Relaxed structures from a DFT study of interstitial O near the interface of amorphous Al2O3 on amorphous InGaZnO4

They can include metastable forms and reference structures, such as a clean host or a free molecule. Learned potentials proposed many of the starting structures, and made any amorphous part.

A periodic cell (Al104Ga40In40O317Zn40), relaxed in HSE06:
541
Lattice="11 11 0 -11 11 0 0 0 25.6374" pbc="T T T"
O -3.413 9.465 0.241
O 7.583 9.464 0.206
O 0.281 9.917 0.247
O 0.249 20.899 0.216
Ga -2.694 3.747 0.287
Ga -2.704 14.743 0.324
In 2.582 3.95 0.484
In 2.59 14.945 0.488
O -5.312 7.186 0.614
O 5.713 7.188 0.643
Zn -4.122 11.215 0.651
Zn 6.927 11.232 0.651
Zn -7.467 11.542 0.662
Zn 3.582 11.534 0.682
In -1.595 20.065 1.046
Ga -5.311 5.309 1.063
O -2.006 5.319 1.054
In -0.034 6.125 1.143
In -7.429 7.521 1.066
In 3.592 7.512 1.062
O 1.406 7.703 1.117
In -1.582 9.084 1.079
Ga -5.311 16.3 1.075
O -2.021 16.319 1.082
In -0.048 17.134 1.146
O 1.384 18.71 1.103
O -5.146 14.216 1.187
O 5.858 14.229 1.159
O 3.838 5.393 1.278
O 3.836 16.398 1.286
O -1.931 2.679 1.607
Zn -0.02 2.87 1.596
O -7.671 9.79 1.558
O 3.35 9.8 1.587
O -7.952 13.207 1.623
O 3.08 13.206 1.631
O -1.929 13.675 1.634
Zn -0.024 13.89 1.642
O 0.374 0.941 1.71
Zn -9.547 9.646 1.813
Zn 1.475 9.629 1.837
O 0.39 11.963 1.757
O 0.921 4.45 2.164
O 0.911 15.477 2.184
O -5.258 11.278 2.271
O 5.803 11.291 2.301
O -1.347 7.514 2.519
O 8.798 10.557 2.477
O -1.334 18.525 2.512
O -2.179 10.532 2.559
Ga -5.191 13.077 2.571
Ga 5.809 13.11 2.554
O -4.613 5.575 2.85
Zn -2.561 5.778 2.904
O -4.624 16.554 2.862
Zn -2.557 16.784 2.938
O -6.675 7.708 3.07
O 4.293 7.689 3.069
Ga -0.612 11.285 3.13
Ga 10.363 11.286 3.082
In -6.699 9.887 3.426
Ga -8.146 13.009 3.423
Ga 2.852 13.007 3.427
Zn -2.154 2.853 3.516
O 0.415 9.695 3.491
In 4.269 9.865 3.473
Zn -2.165 13.812 3.547
O 0.406 20.721 3.482
O 1.067 6.685 3.67
O 1.083 17.72 3.708
O -3.849 12.98 3.834
O 7.156 13.044 3.81
Ga 1.353 4.845 3.947
Ga -0.253 7.938 3.949
O -6.392 13.644 3.884
O 4.602 13.665 3.867
Ga -0.243 18.972 3.943
Zn -5.996 15.649 3.99
Zn 4.999 15.685 3.974
Ga 1.345 15.871 3.964
In 7.379 10.904 4.126
O -8.092 11.329 4.093
O 2.9 11.333 4.128
O -1.724 4.552 4.249
Zn 2.875 7.095 4.248
In -4.957 7.35 4.313
In 6.012 7.315 4.274
In -3.546 10.892 4.26
O 1.645 13.994 4.349
O -1.718 15.517 4.263
Zn 2.912 18.109 4.264
O 1.642 2.981 4.354
O -4.951 9.412 4.402
O 6.034 9.374 4.39
O -0.898 1.449 4.482
O -0.903 12.428 4.537
O 3.204 16.168 4.549
O 3.212 5.162 4.552
Zn 1.604 10.145 5.029
Zn -9.383 10.179 5.024
O -3.104 17.895 4.981
O -3.099 6.93 5.069
O -8.024 8.831 5.111
O 2.974 8.802 5.123
O 8.736 10.07 5.506
Ga -5.301 13.374 5.529
Ga 5.698 13.392 5.49
O -4.824 15.174 5.53
O 6.152 15.199 5.524
Zn 0.097 13.901 5.635
Zn 0.121 2.934 5.669
O -0.343 8.075 5.736
O -2.211 10.084 5.659
O -0.388 19.108 5.734
O 0.844 4.883 5.852
O 6.566 11.863 5.932
O 0.825 15.882 5.869
In -2.772 16.008 5.945
In -2.765 5.011 5.956
O -4.382 11.893 6.038
O -5.968 6.829 6.107
O 5.074 6.809 6.119
In 2.765 14.99 6.327
In 2.77 4.021 6.352
In 9.756 11.532 6.502
O -6.891 13.318 6.565
O 4.122 13.279 6.553
In -2.363 19.226 6.553
Zn 0.279 6.497 6.719
In -2.286 8.218 6.676
O -10.202 10.723 6.71
O 0.86 10.701 6.742
In -1.201 11.502 6.716
Zn 0.273 17.53 6.7
In 3.867 8.247 6.93
In -7.125 8.324 6.909
O -1.282 2.591 7.042
Zn -8.273 11.921 7.121
Zn 2.734 11.892 7.071
O 1.471 13.499 7.149
O -1.284 13.587 7.075
O 1.473 2.536 7.194
O 4.161 10.346 7.282
O -6.861 10.406 7.331
O -1.625 17.317 7.349
O -1.592 6.238 7.375
Zn -5.381 16.377 7.399
Zn 5.591 16.352 7.359
O 1.769 7.617 7.604
O 1.696 18.683 7.604
In 6.357 10.799 7.659
O -3.582 4.404 7.774
O -3.978 8.815 7.811
O 7.042 8.792 7.8
In -4.622 10.841 7.781
O -3.575 15.463 7.786
Ga 0.832 9.223 7.88
Ga 0.784 20.293 7.911
O 3.953 4.501 7.998
O 3.941 15.447 7.968
O 8.415 11.409 8.161
O -2.565 11.429 8.376
O -0.867 8.883 8.485
In 8.057 13.54 8.515
In -2.94 13.589 8.518
Ga -6.656 13.73 8.544
Ga 4.386 13.686 8.526
O 6.051 12.857 8.648
O -4.958 12.975 8.644
O -0.889 20.066 8.689
In 0.201 3.028 8.804
In 0.247 14.044 8.761
Zn -2.462 5.472 9.028
O -6.831 8.295 8.981
O 4.188 8.29 9.025
Zn -2.473 16.577 8.992
O 3.314 12.129 9.069
O -7.718 12.21 9.095
Ga -7.158 10.185 9.233
Ga 3.868 10.18 9.168
O -5.129 6.015 9.258
O 5.914 6.087 9.313
O 1.957 9.725 9.328
O -9.065 9.786 9.321
O -0.076 1.105 9.546
O -0.06 12.094 9.451
Zn 2.226 7.547 9.591
In -4.724 8.039 9.573
In 6.271 8.131 9.64
O -1.536 14.875 9.601
Zn 2.261 18.575 9.551
O -1.598 3.768 9.664
O 5.676 10.346 9.79
O -5.39 10.497 9.826
O 1.571 3.956 10.04
In 9.338 10.934 10.015
Zn 1.639 11.503 10.039
O 1.626 14.899 10.024
Ga -1.055 7.919 10.079
Zn -9.354 11.551 10.082
O -2.679 7.024 10.206
Ga -1.031 18.93 10.2
O -2.695 18.067 10.265
Ga 4.682 5.287 10.398
In -1.649 11.206 10.38
O -6.551 14.429 10.404
O 4.477 14.399 10.354
Ga 4.671 16.252 10.389
O 0.482 17.963 10.429
O 0.452 6.956 10.456
Zn -5.002 12.442 10.55
Zn 6.1 12.207 10.552
O 8.044 12.503 10.597
O -3.028 12.753 10.658
O 3.206 6.408 10.78
O 3.177 17.392 10.786
Ga 2.768 3.078 11.193
Ga 2.837 14.011 11.167
O -1.255 9.388 11.261
O -1.341 20.386 11.359
O -5.109 8.345 11.616
O -7.615 9.363 11.612
O 2.168 12.384 11.645
In -1.796 14.1 11.629
In 1.224 16.36 11.614
In 1.055 5.331 11.674
O -8.868 12.44 11.687
In -1.891 2.858 11.772
O 3.322 9.323 11.884
Zn -3.55 6.361 12.016
Ga -6.746 7.488 11.971
Ga 4.173 7.482 12.02
O 5.843 8.445 11.998
Zn -3.528 17.313 12.012
O -5.644 5.863 12.075
O 5.396 5.889 12.085
Zn -5.765 10.163 12.069
O 5.208 12.174 12.234
O -0.083 3.598 12.325
O -5.697 12.089 12.262
O -0.056 14.775 12.308
O -2.914 4.583 12.425
Zn 4.923 10.299 12.427
O -0.877 12.079 12.479
O 2.804 15.192 12.546
O -2.968 15.552 12.467
O 2.73 4.277 12.566
O -0.917 0.993 12.79
Ga 0.883 1.284 13.002
Ga -8.824 9.148 12.975
Ga 0.94 12.223 12.96
Ga -1.244 8.946 13.06
O -2.758 7.846 13.193
Ga -1.294 20 13.182
O -2.752 18.77 13.291
O 0.479 19.323 13.349
Zn 4.327 4.786 13.449
Ga 2.215 9.057 13.363
O 3.188 7.327 13.536
O 0.448 8.265 13.528
Zn 4.341 15.8 13.471
O 3.18 18.614 13.488
O 0.354 5.622 13.695
Ga 5.923 12.979 13.686
O 7.77 13.158 13.698
O 0.658 16.655 13.668
Ga 6.614 8.428 13.807
O -9.391 10.707 13.8
Ga -5.044 12.857 13.75
O 1.482 10.737 13.906
O -4.96 10.033 14.019
O -3.216 13.113 13.96
O -5.177 14.681 14.024
O 5.856 14.768 14.037
Al 0.013 3.947 14.122
Al -3.297 4.07 14.073
O 6.193 10.18 14.104
Al -3.326 14.999 14.105
Al 0.055 15.054 14.101
Ga -4.107 8.424 14.29
O 0.757 13.396 14.338
O 0.942 2.434 14.378
O -1.515 10.076 14.499
Al 0.652 18.067 14.623
O 9.519 9.937 14.74
In -1.496 12.195 14.666
Al 0.464 6.957 14.767
In 9.266 12.081 14.8
O -1.594 14.854 14.847
O -1.621 3.692 14.868
O -3.576 5.591 15.047
O -5.476 7.47 15.028
O 3.057 9.21 15.124
O -3.615 16.532 15.065
O -7.556 9.516 15.224
O 4.064 5.664 15.349
Al -7.32 7.542 15.284
Al 3.55 7.473 15.341
O 5.693 7.573 15.252
Al -6.067 10.511 15.292
O -5.953 12.288 15.294
O 4.038 16.667 15.305
O 5.281 12.449 15.386
Al -9.068 10.434 15.528
O -0.795 18.238 15.602
O 1.883 6.726 15.746
Al 1.918 10.436 15.667
Al 6.138 10.93 15.705
O 1.982 17.891 15.717
O -0.961 7.343 15.769
O 3.015 14.396 15.8
O 3.034 3.358 15.852
Al -5.232 5.813 15.863
Al -5.247 16.681 15.858
O -3.115 8.372 15.982
Al -1.199 9.143 15.989
O 0.654 15.276 15.995
Al 2.424 16.088 16.037
Al -2.362 17.468 15.972
Al 1.388 2.473 16.116
O 0.641 4.227 16.051
Al 2.404 5.009 16.088
Al 1.367 13.527 16.077
Al -2.565 6.538 16.209
O 7.776 11.35 16.219
Al -1.152 19.943 16.225
O -8.773 11.922 16.327
O 2.193 12.006 16.312
O 0.604 20.56 16.316
O 8.156 8.177 16.375
O 0.461 9.672 16.401
Al -6.441 13.692 16.391
Al 4.572 13.806 16.398
O -0.477 1.846 16.527
O -3.006 11.167 16.471
O -0.535 12.894 16.48
Al -1.213 3.554 16.687
Al -1.23 14.588 16.673
O 5.504 9.722 16.809
O -5.495 9.883 16.828
O -5.297 15.046 16.752
O 5.684 15.172 16.793
Al 6.478 8.176 16.936
O -2.014 5.125 17.194
Al -3.833 9.478 17.185
O -2.134 10.233 17.234
O -2.976 13.831 17.242
O 8.035 13.838 17.249
O -2.105 16.165 17.181
O -4.151 6.326 17.348
O -7.072 7.628 17.283
O 3.903 7.644 17.283
O -4.441 17.331 17.411
Al -3.739 4.39 17.608
Al -3.772 15.375 17.606
O 2.709 10.182 17.707
Al 4.148 9.289 17.844
O -8.169 10.137 17.842
Al 7.865 12.183 17.773
O 2.464 16.234 17.816
O 2.487 5.181 17.855
Al -6.728 9.211 17.897
O -6.678 12.87 17.929
O 4.265 12.963 17.916
Al -3.042 12.269 17.971
Al 1.093 20.572 18.037
O 1.556 2.542 18.061
Al 0.965 9.599 18.134
Al 2.615 12.069 18.143
O 1.515 13.615 18.057
Al -8.34 12.001 18.168
Al 2.703 6.843 18.342
Al 2.717 17.877 18.332
O -0.863 20.087 18.361
O -0.656 3.506 18.508
O -0.689 14.549 18.486
Al -0.121 1.767 18.595
O 1.379 7.944 18.564
O 6.455 11.54 18.627
Al 1.142 15.335 18.647
O 1.351 18.945 18.589
Al 1.146 4.272 18.676
O 6.701 8.469 18.71
O -4.062 8.688 18.728
O -4.44 11.489 18.712
O 9.3 11.811 18.731
Al -0.085 12.854 18.744
O -0.722 9.14 18.792
O -10.15 11.165 18.8
O 0.867 11.253 18.857
O 0.09 16.761 18.88
O 0.148 5.737 18.976
Al -3.77 6.898 19.036
O -1.667 12.017 19.017
Al -1.548 5.051 19.195
O -2.037 6.856 19.24
Al -1.567 16.062 19.218
Al -3.819 17.774 19.16
Al -0.326 18.442 19.248
O -3.495 4.704 19.342
Al -0.279 7.446 19.321
O -3.54 15.741 19.331
O -2.078 17.849 19.339
Al -5.883 12.484 19.496
Al 5.101 12.53 19.453
O 4.529 9.344 19.625
Al 9.477 10.28 19.573
O -6.36 9.301 19.675
Al 6.359 9.967 19.765
Al -1.491 10.4 19.757
O 3.467 6.711 19.937
O -7.649 11.87 19.919
O 3.334 11.901 19.884
O 3.473 17.753 19.939
Al -4.582 9.985 19.961
O -5.002 6.447 20.25
O 1.882 15.284 20.344
O 0.455 1.888 20.417
O 1.911 4.196 20.35
O 5.95 6.38 20.382
O 7.996 10.135 20.445
O 5.967 13.819 20.44
O 0.514 12.96 20.493
O -4.99 13.782 20.451
O -2.97 10.262 20.634
Al 4.835 7.761 20.733
Al -10.037 11.174 20.683
Al 6.212 15.658 20.727
Al -6.121 7.753 20.774
O -8.937 9.738 20.83
Al 1.006 11.232 20.764
Al -4.848 15.613 20.804
O -1.246 4.74 20.942
O 2.068 9.77 20.863
Al 3.759 10.485 20.939
O -5.433 11.354 20.925
O 5.569 11.363 20.86
O -1.227 15.703 20.94
Al -7.256 10.429 20.962
O 0.091 18.48 20.979
O -0.557 21.314 21.013
Al 2.955 5.452 21.057
O 0.098 7.485 21.053
Al 2.964 16.503 21.055
O -0.532 10.453 21.177
O 6.183 8.799 21.437
Al 1.294 2.966 21.468
O -4.732 8.778 21.496
Al 1.35 14.045 21.508
O 4.383 4.547 21.641
O 4.402 15.618 21.617
Al 0.055 5.777 21.807
Al 1.663 8.175 21.789
Al -4.378 12.663 21.84
Al 6.59 12.683 21.789
Al 0.054 16.79 21.797
Al 1.648 19.172 21.755
O 3.607 8.229 22.003
O -7.362 8.277 22
O 1.828 6.261 22.142
Al 7.59 9.621 22.088
O 1.827 17.311 22.137
Al -3.36 9.628 22.227
O 8.257 13.352 22.221
O -3.807 4.884 22.28
O -2.725 13.35 22.272
O -3.809 15.845 22.311
Al -2.133 4.198 22.377
Al -2.119 15.207 22.4
O -10.02 11.445 22.494
O -8.322 13.437 22.513
O 2.735 13.494 22.515
O 0.423 3.953 22.613
O 1.051 11.503 22.576
O 0.46 15.011 22.648
O 3.885 10.946 22.749
O -7.153 10.917 22.761
Al -0.411 21.222 22.826
O 9.048 9.067 22.949
Al -0.346 10.274 22.931
Al -6.864 14.345 22.919
Al 4.187 14.414 22.904
O 7.004 11.111 22.97
O -1.19 5.932 23.113
O -1.896 9.089 23.055
O -4.006 11.114 23.051
O -5.392 13.388 23.128
O 5.629 13.416 23.116
O -1.22 16.943 23.069
O 0.797 8.873 23.298
Al -8.561 11.83 23.293
Al 2.517 11.89 23.334
O 0.752 19.85 23.254
O -5.944 6.481 23.549
O 5.038 6.448 23.602
Al -6.844 7.936 23.634
Al 4.155 7.913 23.627
Al -4.405 5.775 23.697
Al 5.372 10.832 23.711
Al -5.662 10.852 23.729
Al -4.421 16.751 23.715
Al -1.725 18.464 23.743
Al -1.69 7.457 23.784
Al 8.69 12.716 23.835
Al -2.281 12.739 23.89
O 9.978 11.514 24.136
O -1.7 3.536 24.178
O -3.401 7.177 24.187
O 5.377 9.129 24.229
O -0.982 11.556 24.213
O -1.671 14.55 24.213
O -3.415 18.155 24.183
Al 0.088 3.92 24.307
O -5.627 9.146 24.251
Al 0.112 14.933 24.339
O -6.936 14.476 24.681
O 4.083 14.501 24.673
O 2.828 19.049 24.749
O 2.849 8.051 24.767
O -8.881 11.516 24.949
Al 1.062 8.399 25.025
O 2.169 11.551 24.986
Al -5.282 13.654 25.027
Al 5.727 13.652 25.007
Al 1.036 19.39 24.995
O -4.301 4.623 25.085
O -4.312 15.604 25.105
O 1.002 5.107 25.206
O -0.712 7.665 25.248
Al -4.432 8.225 25.192
Al 6.562 8.214 25.181
O -5.82 11.826 25.21
O 5.206 11.814 25.195
O -3.494 12.964 25.185
O 7.508 12.953 25.16
O 1.012 16.138 25.221
O -0.738 18.656 25.207
O 0.538 2.547 25.309
O 0.594 13.581 25.357
Al 0.411 0.726 25.474
Al 0.462 11.753 25.525
